Relaxed structures: Mo0.25W0.75Te2 on HfSeS

In the stack, the two sheets are strained by up to about 3% to share a cell.

The stack (Hf25Mo7S25Se25Te56W21), relaxed in r2SCAN+rVV10:
159
Lattice="18.5971 0 0 -9.2985 16.1055 0 0 0 24.1886" pbc="T T F"
Se 1.86 1.075 7.012
Se 5.579 1.074 7.013
Se 9.299 1.074 7.013
Se 13.019 1.073 7.012
Se 16.736 1.073 7.012
Se 0 4.295 7.013
Se 3.72 4.295 7.012
Se 7.435 4.293 7.012
Se 11.161 4.293 7.012
Se 14.878 4.294 7.013
Se -1.861 7.515 7.013
Se 1.861 7.515 7.012
Se 5.58 7.515 7.013
Se 9.298 7.519 7.013
Se 13.017 7.517 7.013
Se -3.721 10.736 7.012
Se 0 10.737 7.012
Se 3.72 10.737 7.013
Se 7.439 10.737 7.013
Se 11.159 10.737 7.012
Se -5.578 13.958 7.012
Se -1.86 13.959 7.013
Se 1.86 13.96 7.012
Se 5.578 13.958 7.012
Se 9.298 13.957 7.012
Hf 0 0 8.606
Hf 3.72 0 8.606
Hf 7.439 0 8.607
Hf 11.159 0 8.608
Hf 14.877 0 8.608
Hf -1.86 3.221 8.607
Hf 1.861 3.221 8.607
Hf 5.578 3.222 8.608
Hf 9.298 3.221 8.606
Hf 13.018 3.22 8.607
Hf -3.72 6.443 8.607
Hf 0 6.442 8.607
Hf 3.719 6.441 8.608
Hf 7.439 6.442 8.607
Hf 11.159 6.443 8.606
Hf -5.579 9.663 8.609
Hf -1.86 9.664 8.606
Hf 1.86 9.663 8.606
Hf 5.579 9.663 8.607
Hf 9.299 9.664 8.607
Hf -7.439 12.884 8.607
Hf -3.72 12.884 8.607
Hf 0.001 12.885 8.606
Hf 3.72 12.885 8.607
Hf 7.438 12.885 8.607
S -0.004 2.147 9.977
S 7.44 2.145 9.981
S 11.164 2.149 9.977
S 14.878 2.145 9.983
S 3.716 2.15 9.982
S -1.859 5.368 9.984
S 1.863 5.369 9.985
S 5.579 5.364 9.984
S 9.296 5.367 9.971
S 13.017 5.372 9.978
S -3.72 8.588 9.984
S 0.003 8.59 9.972
S 3.721 8.593 9.979
S 7.438 8.589 9.983
S 11.154 8.592 9.983
S -5.577 11.811 9.985
S -1.86 11.806 9.979
S 1.854 11.812 9.974
S 5.579 11.812 9.984
S 9.303 11.811 9.98
S -7.437 15.034 9.971
S -3.719 15.034 9.984
S 0 15.031 9.984
S 3.719 15.033 9.987
S 7.438 15.027 9.977
Te 4.297 0.935 13.582
Te 13.59 0.938 13.575
Te 0.979 2.085 13.582
Te 10.271 2.087 13.583
Te 6.948 3.244 13.58
Te 16.252 3.238 13.58
Te 3.634 4.388 13.574
Te 12.928 4.381 13.582
Te 0.307 5.54 13.577
Te 9.611 5.54 13.593
Te -3.01 6.691 13.576
Te 6.287 6.689 13.577
Te 2.963 7.835 13.585
Te 12.268 7.84 13.577
Te -0.358 8.99 13.588
Te 8.95 8.991 13.577
Te -3.676 10.143 13.58
Te 5.622 10.14 13.577
Te 2.308 11.288 13.586
Te 11.598 11.286 13.576
Te -1.016 12.445 13.582
Te 8.277 12.443 13.584
Te -4.339 13.589 13.577
Te 4.959 13.591 13.575
Te -7.663 14.741 13.589
Te 1.641 14.741 13.58
Te -1.684 15.891 13.576
Te 7.618 15.897 13.584
Mo 0.31 0.171 15.393
W 9.604 0.171 15.39
W 6.294 1.322 15.389
W 15.582 1.318 15.39
W 2.966 2.474 15.39
Mo 12.264 2.469 15.391
W -0.349 3.622 15.39
W 8.941 3.617 15.393
Mo 5.622 4.774 15.39
W 14.919 4.775 15.39
W 2.299 5.915 15.39
W 11.609 5.923 15.392
Mo -1.02 7.072 15.391
W 8.276 7.078 15.391
W -4.34 8.219 15.39
W 4.964 8.224 15.39
W 1.635 9.375 15.393
Mo 10.938 9.372 15.39
W -1.679 10.527 15.392
W 7.614 10.518 15.389
W -5.009 11.677 15.39
Mo 4.298 11.674 15.39
W 0.974 12.82 15.391
W 10.276 12.822 15.391
Mo -2.347 13.976 15.389
W 6.947 13.98 15.391
W -5.668 15.119 15.391
W 3.637 15.126 15.389
Te 4.296 0.937 17.197
Te 13.592 0.939 17.2
Te 0.974 2.085 17.201
Te 10.275 2.087 17.201
Te 6.95 3.24 17.201
Te 16.251 3.238 17.196
Te 3.634 4.388 17.2
Te 12.929 4.385 17.201
Te 0.308 5.54 17.2
Te 9.609 5.539 17.198
Te -3.009 6.689 17.2
Te 6.287 6.687 17.2
Te 2.967 7.838 17.197
Te 12.264 7.841 17.2
Te -0.356 8.987 17.201
Te 8.947 8.99 17.2
Te -3.675 10.14 17.197
Te 5.622 10.142 17.2
Te 2.306 11.291 17.201
Te 11.6 11.288 17.201
Te -1.02 12.443 17.201
Te 8.28 12.441 17.197
Te -4.337 13.591 17.2
Te 4.958 13.589 17.2
Te -7.662 14.743 17.201
Te 1.639 14.742 17.196
Te -1.684 15.89 17.2
Te 7.618 15.893 17.201
